Relaxed structures: I4/mmm PbF4(001) on F-43m SiC(100)

1 cell of PbF4(001) on 2 of SiC(100), with [010] along [001]; the film is strained by +1.6% and +1.6% in the plane and −0.3% along its normal. The learned potential PET-MAD placed the film on the substrate, for up to three pairs of terminations. DFT then relaxed up to 6 Å on each side of the interface, with the rest of the substrate held and the rest of the film rigid, and the same atoms of each slab alone.

The interface (18 C, 20 F, 5 Pb and 18 Si atoms), relaxed in r2SCAN+rVV10:
61
Lattice="3.0762 3.0762 0 -3.0762 3.0762 0 0 0 53.76" pbc="T T F"
Si 1.528 1.548 6.792
C 1.538 2.413 8.435
C -1.538 3.746 8.431
Si 0 0.004 9.372
Si -0.002 3.078 9.372
C -0.082 1.541 10.478
C 0.082 4.617 10.476
Si 1.538 1.54 11.538
Si -1.538 1.54 11.609
C -1.538 3.093 12.658
C 1.538 3.063 12.659
Si 0 0 13.744
Si 0 3.076 13.744
C 0 1.538 14.832
C 0 4.614 14.832
Si -1.538 1.538 15.919
Si 1.538 1.538 15.919
C -1.538 3.076 17.007
C 1.538 3.076 17.007
Si 0 0 18.095
Si 0 3.076 18.095
C 0 1.538 19.182
C 0 4.614 19.182
Si -1.538 1.538 20.27
Si 1.538 1.538 20.27
C -1.524 3.076 21.355
C 1.524 3.077 21.355
Si 0.001 0.001 22.406
Si 0.002 3.077 22.485
C 0 1.453 23.534
C 0 4.701 23.533
Si -1.525 1.533 24.646
Si -1.523 4.621 24.648
C 0.85 3.079 25.479
C -0.799 3.079 25.625
Si -0.17 3.05 27.315
F 0.582 1.689 27.742
F 0.606 4.366 27.818
F -1.1 3.013 28.661
Pb 2.711 3.353 29.981
F 1.04 1.776 30.85
F 1.089 4.868 31.117
F -0.381 3.37 33.334
F 2.696 3.372 33.332
Pb 1.157 4.91 33.333
F 1.157 1.833 35.191
F 1.157 4.909 35.31
Pb 1.157 1.834 37.168
F -0.381 3.372 37.167
F 2.695 3.37 37.169
F 1.157 4.909 39.026
F 1.157 1.833 39.145
F -0.381 3.37 41.003
F 2.696 3.372 41.001
Pb 1.157 4.91 41.002
F 1.165 1.834 43.037
F 1.164 4.91 42.97
Pb 1.164 1.828 45.004
F -0.377 3.363 45.041
F 2.703 3.361 45.038
F 1.157 1.825 46.958

The strained slab of I4/mmm PbF4(001) alone (20 F and 5 Pb atoms), relaxed in r2SCAN+rVV10:
25
Lattice="3.0762 3.0762 0 -3.0762 3.0762 0 0 0 33.6" pbc="T T F"
F 1.299 1.822 7.066
F -0.232 0.284 8.989
Pb 1.303 1.825 9.018
F -0.237 3.361 8.989
F -1.772 1.826 10.998
F 1.305 1.831 10.985
F -0.234 0.293 12.966
Pb -1.773 1.831 12.967
F -0.235 3.368 12.968
F 1.304 1.83 14.825
F -1.773 1.831 14.944
F -0.235 0.291 16.802
Pb 1.303 1.831 16.801
F -0.234 3.369 16.8
F -1.773 1.83 18.659
F 1.303 1.831 18.778
F -0.234 0.293 20.635
Pb -1.773 1.831 20.636
F -0.235 3.368 20.637
F -1.766 1.832 22.604
F 1.312 1.832 22.671
Pb 1.311 1.825 24.638
F -0.227 0.283 24.671
F -0.231 3.361 24.674
F 1.303 1.823 26.592
